Relaxed structures from a DFT study of F on O's site in amorphous In-Ga oxide (In:Ga = 2:1)

They can include metastable forms and reference structures, such as a clean host or a free molecule. Learned potentials proposed many of the starting structures, and made any amorphous part.

A periodic cell (FGa24In48O107, charge +1), relaxed in r2SCAN:
180
Lattice="13.1881 0 0 0 13.1881 0 0 0 13.1881" pbc="T T T"
In 2.473 0.866 0.176
In 8.281 0.977 0.24
O 7.527 7.38 0.342
O 2.825 11.943 0.316
O 11.918 10.653 0.409
In 0.742 11.224 0.409
O 2.379 7.088 0.533
O 10.201 12.928 0.504
O 10.549 8.217 0.586
Ga 4.431 11.153 0.83
O 3.714 3.648 0.901
Ga 8.795 8.55 0.964
O 8.196 10.293 0.982
In 11.862 0.95 1.052
In 9.99 4.051 1.095
O 0.698 0.383 1.208
O 6.358 1.99 1.312
O 11.853 3.058 1.26
Ga 0.189 4.058 1.369
O 7.547 4.8 1.417
Ga 0.826 7.088 1.569
O 0.39 8.866 1.563
Ga 11.742 9.309 1.663
O 8.998 2.381 1.835
O 5.675 8.469 1.825
O 12.768 5.791 1.895
O 3.572 0.886 2.04
O 7.759 13.005 1.958
In 3.688 7.7 2.227
In 9.458 11.853 2.211
Ga 7.118 3.29 2.417
In 6.837 6.648 2.355
In 5.769 0.276 2.462
O 4.758 6.002 2.528
O 5.177 11.378 2.508
O 0.708 11.347 2.643
O 1.34 3.68 2.733
O 3.087 9.609 2.671
O 10.004 5.296 2.787
O 8.329 8.238 2.769
In 3.379 2.92 2.904
In 6.826 9.985 2.857
O 10.97 0.222 2.983
O 10.928 10.492 2.965
In 1.898 13.104 3.111
O 11.602 8.052 3.173
O 1.757 7.161 3.334
O 5.43 3.46 3.413
Ga 11.466 6.222 3.356
In 1.139 9.446 3.54
In 9.677 1.754 3.708
O 8.467 10.766 3.912
O 7.949 3.103 4.143
In 9.853 8.841 4.085
Ga 3.956 10.38 4.098
In 12.167 11.969 4.079
In 1.356 5.181 4.209
O 6.965 5.825 4.234
Ga 5.027 5.255 4.263
O 0.354 0.256 4.499
O 5.705 0.643 4.478
O 2.66 1.512 4.495
O 3.242 4.426 4.561
O 3.073 11.9 4.558
O 10.644 3.329 4.706
In 8.908 5.009 4.653
O 12.584 5.572 4.69
O 5.572 9.758 4.673
O 10.025 6.811 5.05
O 8.865 0.446 5.104
O 0.036 10.326 5.13
In 6.19 2.543 5.251
O 4.62 6.854 5.348
O 2.619 9.461 5.342
In 4.048 0.21 5.696
Ga 1.188 1.279 5.776
In 9.002 11.58 5.813
O 5.472 4.407 6.031
In 2.817 7.521 5.992
O 11.093 11.863 5.971
O 9.848 9.421 6.094
Ga 11.362 2.928 6.295
Ga 6.299 9.573 6.344
O 1.597 5.856 6.422
In 1.569 11.104 6.426
O 7.226 8.047 6.502
In 3.418 3.808 6.639
In 12.649 6.266 6.62
Ga 8.837 1.22 6.739
O 12.453 1.456 6.745
O 4.542 2.025 6.662
O 1.536 2.843 6.733
In 6.18 6.242 6.717
O 7.163 11.155 6.7
O 8.238 5.399 6.781
In 11.815 9.927 6.79
O 2.111 13.125 6.826
In 9.238 7.481 6.917
O 7.262 2.09 7.069
O 12.976 8.216 7.233
O 9.86 2.629 7.309
O 12.15 4.195 7.452
O 4.82 12.506 7.546
O 9.345 12.959 7.72
O 13.011 11.365 7.872
O 10.952 6.653 7.962
O 2.996 7.701 8.027
In 11.562 12.935 7.976
In 8.297 3.799 8.138
O 5.431 9.67 8.165
O 2.45 10.618 8.327
Ga 6.301 11.556 8.33
In 5.62 1.663 8.409
In 0.241 2.619 8.378
O 3.781 4.774 8.454
Ga 3.615 9.25 8.734
In 2.122 5.934 8.786
O 5.902 6.581 8.797
O 11.093 9.457 8.772
In 3.08 12.693 8.803
O 8.744 8.21 8.926
Ga 11.366 5.074 8.977
Ga 12.198 7.922 9.066
O 13.156 6.061 9.174
O 6.581 3.392 9.361
O 9.522 4.923 9.444
O 7.84 10.873 9.423
O 6.522 13.175 9.416
O 12.199 1.255 9.478
O 3.835 1.397 9.466
In 6.733 8.324 9.563
O 1.543 3.53 9.704
Ga 9.609 10.073 9.656
In 8.655 12.976 9.749
O 8.919 1.964 9.823
O 10.543 11.939 9.838
O 1.286 12.829 9.78
Ga 9.263 6.714 9.949
In 0.52 10.856 9.887
O 0.291 8.788 10.086
In 5.276 5.084 10.154
O 11.871 3.981 10.402
O 3.525 8.835 10.517
O 4.134 11.693 10.468
O 10.937 7.175 10.62
Ga 2.874 2.424 10.671
In 10.695 2.355 10.929
O 7.721 6.692 10.877
Ga 0.1 0.55 10.975
Ga 7.659 2.787 10.983
O 2.076 6.134 10.967
In 0.46 4.725 11.092
O 3.913 3.857 11.29
O 6.398 9.32 11.329
In 5.376 13.147 11.321
In 1.671 8.081 11.506
O 9.529 9.983 11.526
Ga 3.462 10.396 11.558
O 12.885 11.981 11.595
O 1.462 1.666 11.678
O 6.622 4.154 11.801
O 8.487 12.664 11.812
O 6.707 1.496 11.889
O 1.633 10.132 11.923
In 10.808 11.674 12.05
O 11.89 1.214 12.124
O 4.043 1.325 12.145
O 4.886 6.297 12.101
In 7.599 10.812 12.135
O 9.13 2.843 12.342
Ga 11.012 7.043 12.438
In 7.879 5.55 12.592
F 12.891 7.016 12.556
In 3.149 5.246 12.825
O 10.012 5.552 12.815
In 5.584 8.1 12.771
In 5.252 2.88 12.907
O 1.087 4.45 13.011
O 5.824 11.893 12.952
O 4.136 9.592 13.096

A periodic cell (FGa24In48O107, charge +1), relaxed in HSE06:
180
Lattice="13.1881 0 0 0 13.1881 0 0 0 13.1881" pbc="T T T"
In 2.488 0.814 0.157
In 8.307 0.975 0.23
O 2.873 11.908 0.233
O 7.506 7.363 0.345
O 11.928 10.638 0.4
In 0.729 11.239 0.426
O 10.228 12.922 0.492
O 2.388 7.063 0.579
O 10.523 8.228 0.562
Ga 4.491 11.158 0.801
O 3.757 3.691 0.915
In 11.877 0.95 1.032
Ga 8.772 8.537 0.961
O 8.193 10.283 0.967
In 10.014 4.04 1.11
O 0.694 0.316 1.155
O 6.345 1.99 1.34
O 11.878 3.052 1.262
Ga 0.205 4.069 1.374
O 7.525 4.804 1.425
Ga 0.837 7.092 1.605
O 0.374 8.858 1.621
Ga 11.727 9.299 1.656
O 9.009 2.384 1.829
O 5.671 8.468 1.817
O 12.786 5.789 1.92
O 7.787 13.015 1.939
O 3.535 0.89 2.027
In 3.688 7.707 2.224
In 9.47 11.848 2.191
Ga 7.1 3.302 2.427
In 6.816 6.646 2.359
In 5.809 0.278 2.484
O 5.22 11.399 2.473
O 4.754 6.029 2.572
O 0.744 11.352 2.643
O 1.359 3.705 2.736
O 3.107 9.6 2.71
O 10.018 5.259 2.805
O 8.305 8.239 2.764
In 6.821 9.978 2.849
In 3.38 2.929 2.9
O 10.973 0.224 2.968
O 10.932 10.498 2.957
O 11.537 8.033 3.146
In 1.917 13.101 3.122
O 5.413 3.465 3.432
Ga 11.461 6.212 3.375
O 1.764 7.173 3.361
In 1.157 9.466 3.547
In 9.676 1.749 3.698
O 8.462 10.77 3.886
O 7.938 3.098 4.137
In 9.831 8.832 4.07
Ga 3.951 10.362 4.146
In 12.168 11.98 4.07
In 1.363 5.202 4.213
O 6.961 5.814 4.227
Ga 5.02 5.26 4.286
O 0.359 0.264 4.479
O 5.7 0.662 4.481
O 2.671 1.507 4.493
O 3.232 4.428 4.583
In 8.89 5.004 4.649
O 3.11 11.911 4.551
O 10.63 3.301 4.718
O 12.595 5.596 4.709
O 5.585 9.77 4.682
O 9.986 6.801 5.041
O 8.868 0.449 5.1
O 0.05 10.35 5.125
In 6.184 2.554 5.257
O 4.628 6.849 5.392
O 2.62 9.47 5.369
In 4.054 0.214 5.704
Ga 1.201 1.271 5.764
In 8.997 11.583 5.781
O 11.078 11.855 5.946
O 5.467 4.406 6.044
In 2.839 7.536 6.013
O 9.841 9.412 6.062
Ga 11.35 2.917 6.305
O 1.605 5.894 6.422
Ga 6.312 9.566 6.355
In 1.554 11.105 6.444
O 7.218 8.033 6.52
In 3.417 3.8 6.647
In 12.674 6.265 6.643
Ga 8.827 1.218 6.734
O 12.445 1.447 6.744
O 4.544 2.025 6.672
O 1.541 2.826 6.732
In 6.185 6.229 6.737
O 7.18 11.145 6.7
O 8.223 5.383 6.782
In 11.795 9.938 6.765
O 2.114 13.114 6.815
In 9.237 7.477 6.907
O 7.254 2.086 7.067
O 12.939 8.233 7.209
O 9.842 2.627 7.306
O 12.151 4.176 7.46
O 4.828 12.511 7.555
O 9.355 12.972 7.718
O 10.953 6.648 7.949
O 12.982 11.371 7.863
O 3.002 7.731 8.042
In 11.552 12.947 7.972
In 8.295 3.794 8.139
O 5.442 9.675 8.179
O 2.452 10.635 8.316
Ga 6.318 11.556 8.326
In 5.625 1.651 8.409
In 0.247 2.609 8.36
O 3.744 4.774 8.458
O 11.051 9.453 8.73
In 2.126 5.971 8.781
O 5.894 6.55 8.815
Ga 3.62 9.283 8.754
In 3.082 12.691 8.811
O 8.729 8.171 8.912
Ga 11.378 5.078 8.973
Ga 12.175 7.939 9.032
O 13.173 6.075 9.115
O 6.589 3.376 9.369
O 9.534 4.913 9.42
O 7.858 10.895 9.415
O 6.527 13.174 9.421
O 12.206 1.269 9.47
O 3.848 1.388 9.473
In 6.745 8.275 9.572
Ga 9.613 10.108 9.644
O 1.527 3.48 9.719
O 8.932 1.958 9.843
O 10.548 11.947 9.827
O 1.275 12.822 9.763
In 8.665 12.984 9.752
Ga 9.271 6.695 9.939
In 0.481 10.881 9.873
O 0.256 8.825 10.053
In 5.267 5.062 10.167
O 11.868 4.022 10.429
O 3.463 8.895 10.532
O 4.091 11.716 10.499
O 10.937 7.161 10.616
Ga 2.882 2.411 10.678
In 10.703 2.38 10.929
O 7.745 6.657 10.885
Ga 0.097 0.558 10.966
Ga 7.659 2.775 10.995
O 2.036 6.153 10.962
In 0.485 4.69 11.088
O 3.898 3.861 11.294
O 6.444 9.284 11.323
In 5.375 13.153 11.314
In 1.626 8.1 11.452
O 9.54 10 11.506
Ga 3.39 10.444 11.613
O 12.865 11.992 11.575
O 1.489 1.624 11.681
O 6.618 4.144 11.813
O 8.509 12.66 11.807
O 6.718 1.488 11.912
O 1.575 10.107 11.974
In 10.811 11.662 12.047
O 11.905 1.253 12.114
O 4.862 6.312 12.077
In 7.616 10.808 12.117
O 4.062 1.335 12.156
O 9.137 2.84 12.341
Ga 11.002 7.036 12.435
In 7.882 5.535 12.607
F 12.873 7.041 12.573
In 3.15 5.255 12.831
O 10.006 5.548 12.847
In 5.579 8.1 12.756
In 5.256 2.877 12.925
O 5.859 11.879 12.901
O 1.097 4.445 13.007
O 4.158 9.597 13.089

A periodic cell (FGa24In48O107, charge -1), relaxed in r2SCAN:
180
Lattice="13.1881 0 0 0 13.1881 0 0 0 13.1881" pbc="T T T"
In 2.417 0.915 0.218
In 8.346 0.949 0.246
O 12.039 10.409 0.261
O 2.697 11.975 0.441
O 7.504 7.436 0.48
In 0.673 11.375 0.495
O 10.311 12.764 0.493
O 10.532 8.121 0.597
Ga 4.341 11.198 0.792
Ga 0.8 7.202 0.899
O 11.887 3.249 1.032
O 3.783 3.624 0.952
In 9.897 4.062 0.986
Ga 8.816 8.565 1.036
O 8.222 10.308 1.032
In 11.715 1.109 1.075
O 2.568 6.734 1.14
Ga 0.244 4.152 1.246
O 0.605 0.449 1.253
O 6.432 2.033 1.359
O 7.513 4.794 1.494
O 9.519 2.138 1.675
O 0.457 8.827 1.726
Ga 11.799 9.226 1.659
O 13.083 5.899 2.011
O 5.648 8.52 2.008
O 7.798 13.023 1.978
O 3.542 0.916 2.064
In 9.507 11.843 2.219
O 5.174 11.44 2.435
In 5.783 0.294 2.461
Ga 6.843 3.43 2.49
In 6.886 6.71 2.505
O 4.882 5.984 2.619
In 3.716 7.657 2.618
O 1.281 3.604 2.658
O 10.091 5.259 2.737
O 0.682 11.358 2.697
O 8.337 8.277 2.834
O 3.11 9.617 2.808
In 3.283 2.919 2.929
In 6.82 10.097 2.874
O 10.977 10.45 2.91
O 10.979 0.182 3.029
In 1.867 13.131 3.131
O 11.576 8.02 3.164
Ga 11.539 6.204 3.329
O 5.29 3.447 3.513
In 1.151 9.414 3.61
In 9.63 1.718 3.69
In 1.295 5.337 3.846
O 8.511 10.81 3.908
O 7.912 3.058 4.001
O 1.932 7.354 3.995
In 9.883 8.828 4.098
In 12.187 11.943 4.081
Ga 3.933 10.406 4.247
Ga 4.933 5.253 4.33
O 7.021 5.736 4.307
O 5.696 0.679 4.477
O 2.6 1.565 4.529
O 3.101 4.532 4.547
O 3.093 11.987 4.524
O 0.356 0.227 4.569
In 8.987 4.968 4.635
O 10.563 3.313 4.746
O 12.624 5.577 4.714
O 5.627 9.896 4.678
O 8.868 0.453 5.131
O 10.028 6.792 5.052
O 0.071 10.301 5.179
In 6.175 2.565 5.285
O 4.628 6.922 5.314
O 2.784 9.591 5.592
In 4.017 0.278 5.687
Ga 1.142 1.284 5.84
In 9.057 11.592 5.815
O 5.396 4.44 6.042
In 2.753 7.486 5.976
O 11.134 11.86 5.972
O 9.854 9.429 6.071
Ga 11.345 2.937 6.322
O 7.301 8.069 6.301
Ga 6.393 9.621 6.314
In 1.567 11.127 6.482
In 3.292 3.892 6.645
In 6.253 6.277 6.607
O 4.493 2.095 6.656
O 1.624 5.788 6.745
In 12.711 6.227 6.676
O 7.233 11.214 6.713
Ga 8.853 1.191 6.779
O 12.43 1.474 6.773
O 1.512 2.804 6.83
O 8.256 5.362 6.779
In 11.8 9.942 6.807
In 9.235 7.496 6.921
O 2.121 13.133 6.854
O 7.264 2.071 7.038
O 9.862 2.608 7.347
O 12.902 8.211 7.284
O 12.096 4.232 7.475
O 4.851 12.619 7.553
O 9.395 12.932 7.735
O 13.009 11.339 7.912
O 10.884 6.655 7.955
O 2.937 7.786 7.996
O 5.479 9.745 8.001
In 8.286 3.767 8.132
In 11.603 12.952 8.058
Ga 6.317 11.588 8.326
In 5.594 1.608 8.364
In 0.201 2.713 8.45
O 2.471 10.668 8.401
O 3.738 4.717 8.509
Ga 3.699 9.311 8.551
O 5.845 6.513 8.668
O 10.823 9.433 8.668
In 3.095 12.748 8.833
In 2.164 6.035 8.873
Ga 11.294 5.121 9.034
O 8.452 8.154 8.968
Ga 12.004 7.95 9.055
O 6.579 3.312 9.32
O 13.001 6.145 9.31
O 6.577 0.014 9.407
O 12.236 1.306 9.505
O 3.844 1.441 9.523
O 9.441 4.908 9.467
O 7.813 10.906 9.464
In 6.358 8.235 9.742
Ga 9.341 9.786 9.664
O 1.262 12.927 9.731
O 8.914 1.937 9.801
O 1.52 3.613 9.761
In 8.719 12.922 9.776
In 0.64 10.898 9.898
O 10.704 12.177 9.937
In 5.294 4.932 9.986
Ga 8.972 6.632 9.975
O 4.253 8.766 10.226
O 13.084 8.934 10.171
O 11.87 3.94 10.352
O 4.269 11.663 10.368
O 10.613 7.234 10.62
Ga 2.837 2.509 10.68
O 7.388 6.563 10.827
In 10.708 2.313 10.895
Ga 0.116 0.583 11.011
Ga 7.679 2.718 10.998
O 2.061 6.333 10.969
In 0.42 4.862 11.106
O 3.914 3.913 11.318
Ga 3.721 10.169 11.314
In 5.385 13.148 11.302
O 1.899 10.068 11.436
O 9.528 10.005 11.499
O 6.552 9.249 11.559
O 1.463 1.709 11.705
O 6.56 4.03 11.747
In 1.046 8.146 11.694
O 13.051 12.007 11.703
O 8.482 12.679 11.841
O 6.705 1.452 11.932
In 10.92 11.605 11.999
O 11.875 1.196 12.138
O 4.021 1.275 12.184
In 7.624 10.852 12.208
O 9.128 2.747 12.319
Ga 10.654 6.904 12.404
F 12.213 5.932 12.531
O 5.106 6.266 12.489
In 7.379 5.621 12.677
O 9.517 5.538 12.757
In 5.236 2.807 12.909
O 1.241 4.486 12.949
In 3.25 5.297 12.916
O 5.774 11.898 12.945
In 5.555 8.19 13.039
O 4.065 9.625 13.058

A periodic cell (FGa24In48O107, charge -1), relaxed in HSE06:
180
Lattice="13.1881 0 0 0 13.1881 0 0 0 13.1881" pbc="T T T"
In 2.436 0.87 0.21
In 8.371 0.944 0.233
O 12.055 10.416 0.279
O 2.688 11.948 0.432
O 7.496 7.416 0.506
In 0.641 11.433 0.542
O 10.324 12.754 0.473
O 10.513 8.142 0.568
Ga 4.349 11.197 0.775
Ga 0.792 7.223 0.895
O 3.831 3.648 0.961
In 9.93 4.046 0.991
O 8.225 10.293 1.036
In 11.717 1.106 1.062
O 11.916 3.241 1.052
O 2.562 6.753 1.111
Ga 8.805 8.546 1.053
O 0.598 0.429 1.241
Ga 0.265 4.167 1.237
O 6.41 2.03 1.383
O 7.465 4.8 1.5
O 9.539 2.133 1.672
Ga 11.787 9.225 1.663
O 0.434 8.81 1.782
O 13.084 5.903 2.001
O 5.639 8.526 2
O 7.823 13.029 1.954
O 3.499 0.931 2.06
In 9.519 11.839 2.206
O 5.206 11.456 2.402
In 5.824 0.288 2.473
Ga 6.816 3.438 2.501
In 6.856 6.707 2.511
O 1.319 3.654 2.649
In 3.694 7.678 2.574
O 10.102 5.223 2.746
O 4.852 6.021 2.675
O 0.692 11.372 2.721
O 8.311 8.277 2.847
O 3.117 9.628 2.817
In 3.291 2.926 2.928
In 6.818 10.09 2.869
O 10.976 10.45 2.915
O 10.976 0.177 3.015
O 11.502 7.995 3.125
In 1.873 13.143 3.149
Ga 11.545 6.188 3.305
O 5.272 3.462 3.535
In 1.168 9.435 3.624
In 9.633 1.72 3.685
In 1.304 5.353 3.866
O 8.503 10.821 3.887
O 7.903 3.053 3.993
O 1.955 7.36 3.99
In 9.865 8.814 4.095
In 12.187 11.953 4.084
O 7.016 5.726 4.298
Ga 3.934 10.407 4.261
Ga 4.925 5.266 4.367
O 5.69 0.701 4.469
O 2.602 1.57 4.535
O 3.136 12.007 4.502
O 0.348 0.248 4.557
O 3.092 4.538 4.584
In 8.972 4.967 4.628
O 12.631 5.614 4.709
O 5.629 9.894 4.672
O 10.544 3.3 4.764
O 8.888 0.461 5.133
O 9.994 6.782 5.056
O 0.075 10.311 5.186
In 6.179 2.572 5.289
O 4.637 6.903 5.393
O 2.761 9.603 5.577
In 4.02 0.286 5.684
Ga 1.146 1.278 5.841
In 9.057 11.597 5.785
In 2.76 7.497 5.969
O 11.123 11.844 5.951
O 5.405 4.429 6.06
O 9.845 9.418 6.054
Ga 11.33 2.93 6.336
O 7.284 8.054 6.339
Ga 6.404 9.62 6.305
In 1.548 11.12 6.504
In 3.297 3.868 6.646
O 4.5 2.09 6.658
O 1.59 5.845 6.745
In 12.689 6.241 6.679
In 6.249 6.26 6.652
O 7.248 11.214 6.691
Ga 8.856 1.185 6.784
O 12.423 1.475 6.783
O 1.513 2.796 6.831
O 8.236 5.345 6.781
In 11.776 9.953 6.806
O 2.12 13.116 6.84
In 9.224 7.49 6.911
O 7.263 2.055 7.032
O 12.857 8.222 7.279
O 9.846 2.609 7.355
O 12.091 4.231 7.474
O 4.86 12.64 7.553
O 9.421 12.939 7.741
O 12.989 11.34 7.918
O 10.861 6.655 7.952
O 2.951 7.816 7.98
O 5.479 9.779 7.967
In 8.275 3.761 8.129
In 11.609 12.964 8.086
Ga 6.332 11.587 8.307
In 5.598 1.574 8.354
In 0.203 2.723 8.439
O 2.485 10.675 8.385
O 3.688 4.737 8.489
Ga 3.727 9.331 8.536
O 5.874 6.454 8.722
O 10.796 9.437 8.66
In 2.147 6.089 8.844
In 3.099 12.748 8.835
Ga 11.29 5.123 9.032
Ga 11.983 7.961 9.049
O 8.436 8.141 8.974
O 6.575 3.282 9.309
O 12.983 6.149 9.286
O 6.584 0.004 9.408
O 7.83 10.918 9.431
O 12.263 1.32 9.506
O 3.843 1.443 9.514
O 9.433 4.905 9.451
Ga 9.315 9.771 9.655
O 1.263 12.904 9.724
O 8.925 1.928 9.821
O 1.501 3.57 9.784
In 6.371 8.181 9.79
In 8.728 12.914 9.781
In 5.252 4.855 9.949
In 0.652 10.888 9.896
Ga 8.981 6.625 9.973
O 10.722 12.236 9.967
O 4.314 8.781 10.195
O 13.051 8.945 10.174
O 11.861 3.956 10.362
O 4.266 11.681 10.373
O 10.608 7.223 10.628
Ga 2.833 2.49 10.688
In 10.724 2.31 10.891
O 2.025 6.353 10.922
O 7.439 6.597 10.883
Ga 0.124 0.572 11.01
Ga 7.69 2.71 11.008
In 0.43 4.866 11.085
O 3.903 3.909 11.315
O 1.939 10.011 11.343
Ga 3.75 10.164 11.294
In 5.407 13.148 11.303
O 9.532 10.038 11.477
O 6.578 9.247 11.574
O 1.49 1.661 11.717
O 6.56 4.028 11.731
In 1.027 8.151 11.68
O 13.068 11.996 11.71
O 8.448 12.679 11.837
O 6.712 1.458 11.95
In 10.943 11.587 11.992
O 11.893 1.212 12.135
O 4.042 1.271 12.189
In 7.638 10.85 12.227
O 9.144 2.734 12.32
Ga 10.643 6.888 12.41
F 12.21 5.934 12.525
O 5.103 6.277 12.531
In 7.371 5.608 12.691
O 9.514 5.526 12.798
In 5.247 2.801 12.913
O 1.252 4.496 12.931
In 3.265 5.29 12.936
O 5.773 11.883 12.918
In 5.573 8.195 13.043
O 4.085 9.626 13.038
